Relaxed structures: Fm-3m Pd(100) on Pm-3m BaZrO3(100)

5 cells of Pd(100) on 2 of BaZrO3(100), with [031] along [011]; the film is strained by −3.7% and −3.7% in the plane and +5.3% along its normal. The learned potential PET-MAD placed the film on the substrate, for up to three pairs of terminations. DFT then relaxed up to 6 Å on each side of the interface, with the rest of the substrate held and the rest of the film rigid, and the same atoms of each slab alone.

The interface (Ba10O30Pd30Zr10), relaxed in r2SCAN+rVV10:
80
Lattice="4.1947 4.1947 0 -4.1947 4.1947 0 0 0 44.8" pbc="T T F"
O 2.089 2.092 6.752
O 2.089 6.287 6.752
Ba -4.188 4.197 6.902
Ba 0.007 4.197 6.902
Zr -2.097 2.097 8.793
O -0.001 2.091 8.819
O -2.1 4.192 8.819
O 2.095 4.192 8.819
Zr -2.097 6.291 8.793
O -0.001 6.285 8.819
O -2.098 6.291 10.944
O 2.097 6.29 10.944
Ba -4.195 4.194 10.967
Ba 0 4.194 10.967
Zr -2.097 2.097 13.033
O 0 2.097 13.033
Zr 2.097 2.097 13.033
O -2.097 4.195 13.033
O 2.097 4.195 13.033
O 0 6.292 13.033
Ba 0 0 15.131
O -2.097 2.097 15.131
O 2.097 2.097 15.131
Ba 0 4.195 15.131
Zr -2.097 2.097 17.228
O 0 2.097 17.228
Zr 2.097 2.097 17.228
O -2.097 4.195 17.228
O 2.097 4.195 17.228
O 0 6.292 17.228
Ba 0 0 19.326
O -2.097 2.097 19.326
O 2.097 2.097 19.326
Ba 0 4.195 19.326
O 0 2.025 21.41
Zr -2.098 2.098 21.415
Zr 2.097 2.098 21.411
O -2.025 4.195 21.411
O 2.025 4.195 21.411
O -0.001 6.365 21.412
Ba -0.001 0 23.523
O -2.097 2.098 23.523
O 2.096 2.098 23.524
Ba 0 4.195 23.523
O -0.002 2.382 25.534
O -2.382 4.195 25.532
O 2.38 4.196 25.532
O 0 6.011 25.531
Zr -2.098 2.098 25.58
Zr 2.097 2.098 25.58
Pd -0.365 2.908 27.743
Pd -2.91 3.835 27.742
Pd 2.903 4.557 27.742
Pd 0.358 5.484 27.742
Pd 2.093 2.098 28.168
Pd 2.093 6.293 29.811
Pd 0.357 1.247 29.936
Pd 1.242 3.835 29.935
Pd -1.249 4.557 29.935
Pd -0.365 7.145 29.935
Pd 2.093 2.099 31.943
Pd -0.428 2.933 31.974
Pd -2.935 3.772 31.974
Pd 2.927 4.62 31.974
Pd 0.42 5.46 31.974
Pd 0.415 1.26 34.025
Pd 1.254 3.777 34.025
Pd -1.263 4.616 34.025
Pd 2.093 6.294 34.025
Pd -0.424 7.133 34.025
Pd 2.093 2.097 36.069
Pd -0.424 2.936 36.069
Pd -2.941 3.775 36.069
Pd 2.932 4.614 36.069
Pd 0.415 5.453 36.069
Pd 0.416 1.257 38.102
Pd 1.254 3.774 38.102
Pd -1.262 4.613 38.102
Pd 2.093 6.291 38.102
Pd -0.423 7.13 38.102

The strained slab of Fm-3m Pd(100) alone (Pd30), relaxed in r2SCAN+rVV10:
30
Lattice="4.1947 4.1947 0 -4.1947 4.1947 0 0 0 24" pbc="T T F"
Pd 2.09 2.101 6.89
Pd -0.427 2.94 6.889
Pd -2.944 3.778 6.89
Pd 2.93 4.618 6.889
Pd 0.413 5.456 6.889
Pd 0.411 1.262 8.917
Pd 1.251 3.779 8.917
Pd -1.266 4.618 8.917
Pd 2.089 6.296 8.917
Pd -0.427 7.135 8.917
Pd 2.089 2.101 10.964
Pd -0.428 2.94 10.963
Pd -2.945 3.779 10.963
Pd 2.928 4.618 10.963
Pd 0.411 5.457 10.963
Pd 0.41 1.262 13.017
Pd 1.249 3.779 13.017
Pd -1.267 4.618 13.017
Pd 2.088 6.296 13.017
Pd -0.429 7.135 13.017
Pd 2.088 2.099 15.061
Pd -0.429 2.938 15.061
Pd -2.946 3.777 15.061
Pd 2.927 4.616 15.061
Pd 0.41 5.455 15.061
Pd 0.411 1.259 17.094
Pd 1.25 3.776 17.094
Pd -1.267 4.615 17.094
Pd 2.089 6.293 17.094
Pd -0.428 7.132 17.094

The interface (Ba10O30Pd30Zr10), relaxed in r2SCAN+rVV10:
80
Lattice="4.1947 4.1947 0 -4.1947 4.1947 0 0 0 44.8" pbc="T T F"
O 0.002 2.095 6.693
O -2.094 4.192 6.694
O 2.101 4.192 6.694
Zr -2.099 6.288 6.721
O 0.002 6.289 6.693
Zr 2.095 6.288 6.721
Ba -0.002 4.192 8.628
Ba 4.193 4.192 8.628
O -2.095 2.096 8.703
O -2.095 6.29 8.703
O 0.001 2.095 10.814
Zr 2.095 2.096 10.823
O -2.094 4.194 10.815
O 2.1 4.194 10.815
O 0.001 6.289 10.814
Zr 2.095 6.291 10.823
Ba 0 0 12.898
O -2.097 2.097 12.898
O 2.097 2.097 12.898
Ba 0 4.195 12.898
Zr -2.097 2.097 14.996
O 0 2.097 14.996
Zr 2.097 2.097 14.996
O -2.097 4.195 14.996
O 2.097 4.195 14.996
O 0 6.292 14.996
Ba 0 0 17.093
O -2.097 2.097 17.093
O 2.097 2.097 17.093
Ba 0 4.195 17.093
Zr -2.097 2.097 19.19
O 0 2.097 19.19
Zr 2.097 2.097 19.19
O -2.097 4.195 19.19
O 2.097 4.195 19.19
O 0 6.292 19.19
Ba 0.005 0.009 21.259
O -2.051 2.119 21.285
O 2.049 2.076 21.285
Ba -0.006 4.186 21.259
O -0.001 6.293 23.237
O 2.096 4.195 23.304
O -0.001 2.097 23.448
O -2.098 4.195 23.403
Zr -2.081 6.305 23.396
Zr 2.079 6.278 23.397
Ba -4.166 4.197 25.291
Ba -0.031 4.191 25.29
O 1.887 6.2 25.471
O -1.893 6.384 25.471
Pd 1.321 5.927 27.609
Pd -1.34 6.656 27.607
Pd -2.107 4.194 27.985
Pd -0.445 0.841 28.069
Pd 0.424 3.351 28.07
Pd -0.406 5.077 29.911
Pd 0.384 7.504 29.91
Pd 1.277 1.663 30.006
Pd -1.299 2.528 30.006
Pd 2.087 4.193 29.97
Pd -0.436 0.827 32.011
Pd 0.413 3.364 32.011
Pd -2.109 4.193 32.014
Pd 1.24 5.878 32.02
Pd -1.263 6.703 32.02
Pd 1.247 1.676 34.071
Pd -1.27 2.514 34.071
Pd 2.086 4.192 34.071
Pd -0.431 5.031 34.071
Pd 0.408 7.548 34.071
Pd -0.432 0.835 36.115
Pd 0.407 3.351 36.115
Pd -2.109 4.19 36.115
Pd 1.246 5.868 36.115
Pd -1.271 6.707 36.115
Pd 1.247 1.673 38.148
Pd -1.27 2.512 38.148
Pd 2.086 4.189 38.148
Pd -0.431 5.028 38.148
Pd 0.408 7.545 38.148
